Relaxed structures: I4mm BaSrTi2O6(110) [perovskite (100)] on Fd-3m C(100)

1 cell of BaSrTi2O6(110) on 5 of C(100), with [1-1-1] along [01-3]; the film is strained by +0.9% and +0.4% in the plane and −0.1% along its normal. The learned potential PET-MAD placed the film on the substrate, for up to three pairs of terminations. DFT then relaxed up to 6 Å on each side of the interface, with the rest of the substrate held and the rest of the film rigid, and the same atoms of each slab alone.

The strained slab of I4mm BaSrTi2O6(110) [perovskite (100)] alone (5 Ba, 30 O, 5 Sr and 10 Ti atoms), relaxed in r2SCAN+rVV10:
50
Lattice="2.5165 5.0329 0 -5.0329 2.5165 0 0 0 30.72" pbc="T T F"
O -2.038 1.368 6.543
O -4.485 2.592 6.543
O -0.72 3.89 6.545
O -3.259 5.159 6.545
Ti -2.723 3.057 6.642
Ti 1.055 4.324 6.644
Sr -1.441 5.625 8.34
Ba -0.167 1.879 8.428
O -2.644 3.216 8.492
O 1.121 4.455 8.494
O -2.024 1.334 10.469
O -4.519 2.58 10.469
Ti -2.72 3.065 10.48
O -0.744 3.829 10.459
Ti 1.052 4.322 10.48
O -3.297 5.104 10.461
Sr -0.18 1.843 12.409
O -2.658 3.189 12.421
O 1.124 4.47 12.421
Ba -1.429 5.651 12.412
O -2.028 1.322 14.386
O -4.521 2.57 14.383
Ti -2.718 3.084 14.375
O -0.747 3.83 14.395
Ti 1.057 4.343 14.376
O -3.285 5.097 14.391
Sr -1.438 5.617 16.349
Ba -0.171 1.876 16.352
O -2.651 3.211 16.361
O 1.117 4.447 16.361
O -2.027 1.323 18.331
O -4.521 2.572 18.335
Ti -2.718 3.084 18.316
O -0.747 3.828 18.323
Ti 1.056 4.342 18.315
O -3.287 5.097 18.326
Sr -0.186 1.845 20.249
Ba -1.427 5.651 20.244
O -2.658 3.18 20.276
O 1.135 4.486 20.272
O -0.76 3.798 22.245
O -3.311 5.071 22.243
O -2.044 1.299 22.291
O -4.536 2.546 22.287
Ti -2.705 3.099 22.29
Ti 1.067 4.354 22.29
Sr -1.451 5.609 23.902
Ba -0.172 1.868 24.185
O -2.627 3.254 24.18
O 1.11 4.42 24.184
